Relaxed structures from a DFT study of CpH adsorbed on Pt(111)

They can include metastable forms and reference structures, such as a clean host or a free molecule. Learned potentials proposed many of the starting structures, and made any amorphous part.

A slab (C5H6Pt76), relaxed in rev-vdW-DF2 with the first 38 atoms held:
87
Lattice="12.1874 0 0 -6.0937 10.5546 0 0 0 25" pbc="T T F"
Pt 0 0 6
Pt 4.811 0.555 6
Pt 9.622 1.111 6
Pt 2.245 1.667 6
Pt 7.056 2.222 6
Pt -0.321 2.777 6
Pt 4.49 3.333 6
Pt 9.301 3.889 6
Pt 1.924 4.444 6
Pt 6.735 5 6
Pt -0.641 5.555 6
Pt 4.169 6.111 6
Pt -3.207 6.666 6
Pt 1.604 7.222 6
Pt 6.414 7.777 6
Pt -0.962 8.333 6
Pt 3.849 8.888 6
Pt -3.528 9.444 6
Pt 1.283 9.999 6
Pt 3.207 0.37 8.283
Pt 8.018 0.926 8.283
Pt 0.641 1.481 8.283
Pt 5.452 2.037 8.283
Pt 10.263 2.592 8.283
Pt 2.886 3.148 8.283
Pt 7.697 3.703 8.283
Pt 0.321 4.259 8.283
Pt 5.132 4.814 8.283
Pt -2.245 5.37 8.283
Pt 2.566 5.925 8.283
Pt 7.377 6.481 8.283
Pt 0 7.036 8.283
Pt 4.811 7.592 8.283
Pt -2.566 8.147 8.283
Pt 2.245 8.703 8.283
Pt -5.132 9.258 8.283
Pt -0.321 9.814 8.283
Pt 4.49 10.369 8.283
Pt 1.612 0.185 10.534
Pt 6.418 0.727 10.535
Pt 11.236 1.292 10.525
Pt 3.851 1.846 10.537
Pt 8.664 2.399 10.534
Pt 6.087 3.514 10.534
Pt 8.344 5.175 10.539
Pt 5.776 6.285 10.524
Pt -4.152 7.95 10.532
Pt 5.46 9.065 10.534
Pt -1.913 9.614 10.528
Pt 2.889 10.175 10.54
Pt 1.299 2.993 10.593
Pt -1.271 4.075 10.553
Pt 3.495 4.625 10.594
Pt 0.964 5.739 10.589
Pt -1.58 6.82 10.576
Pt 3.202 7.399 10.554
Pt 0.661 8.488 10.575
Pt 4.824 0.55 12.833
Pt 9.623 1.097 12.83
Pt 2.267 1.635 12.828
Pt 7.067 2.213 12.829
Pt -0.345 2.715 12.805
Pt 4.519 3.311 12.828
Pt 9.289 3.868 12.827
Pt 6.755 4.987 12.833
Pt 4.247 6.127 12.801
Pt -3.207 6.664 12.838
Pt 6.445 7.777 12.828
Pt -0.961 8.342 12.818
Pt 3.883 8.897 12.828
Pt -3.514 9.43 12.83
Pt 1.292 10.011 12.839
Pt -6.073 10.54 12.83
Pt 1.927 4.453 13.021
Pt -0.682 5.528 12.96
Pt 1.645 7.263 12.955
C 1.003 4.496 15.021
C -0.226 5.345 15.008
C 2.154 5.354 15.018
C 1.693 6.775 15.004
H -0.38 7.555 15.267
H 1.001 3.471 15.397
H 3.139 5.064 15.39
H -1.109 4.907 15.486
C 0.258 6.699 15.534
H 2.367 7.496 15.482
H 0.299 6.648 16.644

A slab (C5H6Pt76), relaxed in rev-vdW-DF2 with the first 38 atoms held:
87
Lattice="12.1874 0 0 -6.0937 10.5546 0 0 0 25" pbc="T T F"
Pt 0 0 6
Pt 4.811 0.555 6
Pt 9.622 1.111 6
Pt 2.245 1.667 6
Pt 7.056 2.222 6
Pt -0.321 2.777 6
Pt 4.49 3.333 6
Pt 9.301 3.889 6
Pt 1.924 4.444 6
Pt 6.735 5 6
Pt -0.641 5.555 6
Pt 4.169 6.111 6
Pt -3.207 6.666 6
Pt 1.604 7.222 6
Pt 6.414 7.777 6
Pt -0.962 8.333 6
Pt 3.849 8.888 6
Pt -3.528 9.444 6
Pt 1.283 9.999 6
Pt 3.207 0.37 8.283
Pt 8.018 0.926 8.283
Pt 0.641 1.481 8.283
Pt 5.452 2.037 8.283
Pt 10.263 2.592 8.283
Pt 2.886 3.148 8.283
Pt 7.697 3.703 8.283
Pt 0.321 4.259 8.283
Pt 5.132 4.814 8.283
Pt -2.245 5.37 8.283
Pt 2.566 5.925 8.283
Pt 7.377 6.481 8.283
Pt 0 7.036 8.283
Pt 4.811 7.592 8.283
Pt -2.566 8.147 8.283
Pt 2.245 8.703 8.283
Pt -5.132 9.258 8.283
Pt -0.321 9.814 8.283
Pt 4.49 10.369 8.283
Pt 6.431 0.728 10.532
Pt 3.857 1.842 10.534
Pt 8.671 2.392 10.528
Pt 1.286 2.952 10.54
Pt 6.102 3.517 10.533
Pt -1.279 4.06 10.535
Pt 3.539 4.624 10.526
Pt 8.341 5.178 10.536
Pt 0.966 5.732 10.534
Pt -1.61 6.846 10.534
Pt 0.647 8.508 10.539
Pt -1.921 9.618 10.524
Pt 1.598 0.177 10.554
Pt 11.245 1.266 10.575
Pt 5.789 6.326 10.593
Pt 3.219 7.407 10.553
Pt -4.202 7.958 10.594
Pt 5.454 9.071 10.589
Pt 2.91 10.152 10.576
Pt 4.841 0.553 12.828
Pt 9.622 1.119 12.818
Pt 2.279 1.675 12.828
Pt 7.069 2.207 12.83
Pt -0.313 2.789 12.839
Pt 4.51 3.317 12.83
Pt 9.313 3.881 12.833
Pt 1.925 4.428 12.83
Pt 6.756 4.967 12.828
Pt -0.631 5.545 12.829
Pt 4.145 6.047 12.805
Pt -3.179 6.642 12.828
Pt 1.592 7.2 12.827
Pt -0.943 8.318 12.833
Pt -3.45 9.459 12.801
Pt 1.283 9.995 12.838
Pt 0.04 0.041 12.955
Pt 6.417 7.786 13.02
Pt 3.809 8.86 12.96
C 5.498 7.828 15.021
C 4.267 8.674 15.007
C 6.647 8.69 15.018
C 6.182 10.109 15.004
H 10.2 0.329 15.265
H 5.5 6.804 15.398
H -4.554 8.402 15.389
H 0.759 0.278 15.482
H 3.383 8.234 15.485
C 4.746 10.03 15.533
H 4.784 9.981 16.644

A slab (C5H6Pt76), relaxed in rev-vdW-DF2 with the first 38 atoms held:
87
Lattice="12.1874 0 0 -6.0937 10.5546 0 0 0 25" pbc="T T F"
Pt 0 0 6
Pt 4.811 0.555 6
Pt 9.622 1.111 6
Pt 2.245 1.667 6
Pt 7.056 2.222 6
Pt -0.321 2.777 6
Pt 4.49 3.333 6
Pt 9.301 3.889 6
Pt 1.924 4.444 6
Pt 6.735 5 6
Pt -0.641 5.555 6
Pt 4.169 6.111 6
Pt -3.207 6.666 6
Pt 1.604 7.222 6
Pt 6.414 7.777 6
Pt -0.962 8.333 6
Pt 3.849 8.888 6
Pt -3.528 9.444 6
Pt 1.283 9.999 6
Pt 3.207 0.37 8.283
Pt 8.018 0.926 8.283
Pt 0.641 1.481 8.283
Pt 5.452 2.037 8.283
Pt 10.263 2.592 8.283
Pt 2.886 3.148 8.283
Pt 7.697 3.703 8.283
Pt 0.321 4.259 8.283
Pt 5.132 4.814 8.283
Pt -2.245 5.37 8.283
Pt 2.566 5.925 8.283
Pt 7.377 6.481 8.283
Pt 0 7.036 8.283
Pt 4.811 7.592 8.283
Pt -2.566 8.147 8.283
Pt 2.245 8.703 8.283
Pt -5.132 9.258 8.283
Pt -0.321 9.814 8.283
Pt 4.49 10.369 8.283
Pt 1.598 0.177 10.528
Pt 3.848 1.845 10.53
Pt 1.274 2.954 10.533
Pt 6.088 3.507 10.526
Pt -1.289 4.064 10.54
Pt 3.52 4.632 10.536
Pt 8.333 5.169 10.535
Pt 0.959 5.742 10.524
Pt 5.766 6.292 10.537
Pt -1.603 6.846 10.534
Pt -4.178 7.954 10.535
Pt -1.929 9.62 10.539
Pt 6.425 0.716 10.579
Pt 11.205 1.283 10.562
Pt 8.669 2.376 10.566
Pt 3.216 7.432 10.576
Pt 0.651 8.546 10.602
Pt 5.435 9.069 10.557
Pt 2.872 10.175 10.587
Pt 4.758 0.564 12.826
Pt 2.232 1.667 12.83
Pt 7.013 2.275 12.794
Pt -0.32 2.772 12.835
Pt 4.463 3.332 12.835
Pt 9.292 3.885 12.829
Pt 1.912 4.427 12.829
Pt 6.721 5.006 12.833
Pt -0.66 5.535 12.833
Pt 4.164 6.093 12.834
Pt -3.225 6.651 12.829
Pt 1.589 7.159 12.805
Pt 6.421 7.76 12.835
Pt -1.016 8.295 12.832
Pt -3.538 9.431 12.835
Pt -6.055 10.546 12.817
Pt 9.644 1.081 12.929
Pt 3.878 8.877 12.96
Pt 1.19 9.961 13.036
C 9.347 0.363 14.899
C 7.87 0.363 14.99
C 3.665 9.464 14.97
H 7.296 1.268 15.205
C 1.289 9.589 15.177
H 2.376 7.661 15.256
H 4.634 9.276 15.447
H 9.903 1.096 15.499
H 0.284 9.382 15.55
C 2.463 8.716 15.562
H 2.544 8.725 16.671

A slab (C5H6Pt76), relaxed in rev-vdW-DF2 with the first 38 atoms held:
87
Lattice="12.1874 0 0 -6.0937 10.5546 0 0 0 25" pbc="T T F"
Pt 0 0 6
Pt 4.811 0.555 6
Pt 9.622 1.111 6
Pt 2.245 1.667 6
Pt 7.056 2.222 6
Pt -0.321 2.777 6
Pt 4.49 3.333 6
Pt 9.301 3.889 6
Pt 1.924 4.444 6
Pt 6.735 5 6
Pt -0.641 5.555 6
Pt 4.169 6.111 6
Pt -3.207 6.666 6
Pt 1.604 7.222 6
Pt 6.414 7.777 6
Pt -0.962 8.333 6
Pt 3.849 8.888 6
Pt -3.528 9.444 6
Pt 1.283 9.999 6
Pt 3.207 0.37 8.283
Pt 8.018 0.926 8.283
Pt 0.641 1.481 8.283
Pt 5.452 2.037 8.283
Pt 10.263 2.592 8.283
Pt 2.886 3.148 8.283
Pt 7.697 3.703 8.283
Pt 0.321 4.259 8.283
Pt 5.132 4.814 8.283
Pt -2.245 5.37 8.283
Pt 2.566 5.925 8.283
Pt 7.377 6.481 8.283
Pt 0 7.036 8.283
Pt 4.811 7.592 8.283
Pt -2.566 8.147 8.283
Pt 2.245 8.703 8.283
Pt -5.132 9.258 8.283
Pt -0.321 9.814 8.283
Pt 4.49 10.369 8.283
Pt 1.604 0.194 10.528
Pt 6.422 0.743 10.528
Pt 11.226 1.296 10.536
Pt 3.861 1.87 10.539
Pt 8.669 2.412 10.537
Pt 1.284 2.971 10.535
Pt 3.518 4.634 10.545
Pt 3.208 7.379 10.541
Pt 0.65 8.507 10.53
Pt 5.456 9.057 10.526
Pt -1.92 9.636 10.534
Pt 2.892 10.167 10.528
Pt 6.114 3.545 10.573
Pt -1.285 4.084 10.562
Pt 8.35 5.202 10.582
Pt 0.909 5.73 10.61
Pt 5.799 6.261 10.601
Pt -1.597 6.844 10.561
Pt -4.157 7.96 10.553
Pt 0.006 0.006 12.829
Pt 4.817 0.588 12.83
Pt 9.631 1.056 12.818
Pt 2.258 1.697 12.83
Pt 7.049 2.189 12.81
Pt -0.29 2.762 12.821
Pt 4.514 3.358 12.839
Pt 9.317 3.791 12.834
Pt 1.919 4.456 12.848
Pt 4.181 6.108 12.847
Pt 1.592 7.217 12.845
Pt 6.407 7.802 12.82
Pt -0.918 8.384 12.809
Pt 3.857 8.87 12.828
Pt -3.526 9.528 12.826
Pt 1.298 9.989 12.826
Pt -3.187 6.838 12.889
Pt 6.84 4.988 13.056
Pt -0.752 5.542 13.076
C 9.165 4.293 14.844
C -2.045 5.43 14.896
C 7.763 4.843 14.988
C -2.884 6.659 14.965
H 9.41 3.379 15.4
H 7.145 6.955 15.377
H -2.413 7.567 15.356
H 7.071 4.182 15.526
H -1.162 5.332 15.548
C 7.965 6.246 15.563
H 8.081 6.154 16.666
